Relaxed structures from a DFT study of the gas-phase silylation Ru(acac)2(CO)2 + SiH4 → Ru(SiH3)(acac)(CO)2 + Hacac; Hacac: acetylacetone (enol), acac: acetylacetonate

They can include metastable forms and fragments. Learned potentials proposed many of the starting structures.

The products' complex (12 C, 18 H, 6 O, 1 Ru and 1 Si atoms, singlet), relaxed in ωB97X-D3(BJ):
38
pbc="F F F"
Ru 0.396 -0.587 -2.007
C 2.846 0.761 0.21
H 3.242 1.223 -0.708
H 2.857 -0.33 0.066
H 3.482 1.04 1.059
C 1.425 1.202 0.401
O 0.56 0.924 -0.473
C 1.033 1.932 1.566
H 1.782 2.194 2.313
C -0.283 2.283 1.786
C -0.747 3.008 3.008
H -1.237 3.948 2.709
H 0.085 3.228 3.689
H -1.499 2.396 3.529
O -1.253 2.002 0.939
C -3.301 -1.024 0.31
H -3.578 -1.553 1.231
H -3.486 0.054 0.438
H -3.934 -1.369 -0.521
C -1.849 -1.223 -0.062
O -1.516 -0.69 -1.169
C -1.014 -1.939 0.812
H -1.476 -2.337 1.716
C 0.352 -2.236 0.608
C 1.069 -3.087 1.636
H 1.419 -4.01 1.148
H 1.961 -2.548 1.99
H 0.433 -3.348 2.492
O 1.062 -1.859 -0.367
C 2.034 -0.285 -2.813
O 3.039 -0.073 -3.328
C -0.005 -1.836 -3.298
O -0.273 -2.607 -4.103
Si -0.514 0.999 -3.494
H -1.85 0.59 -4.02
H 0.307 1.344 -4.696
H -0.847 1.528 0.162
H -0.723 2.287 -2.761
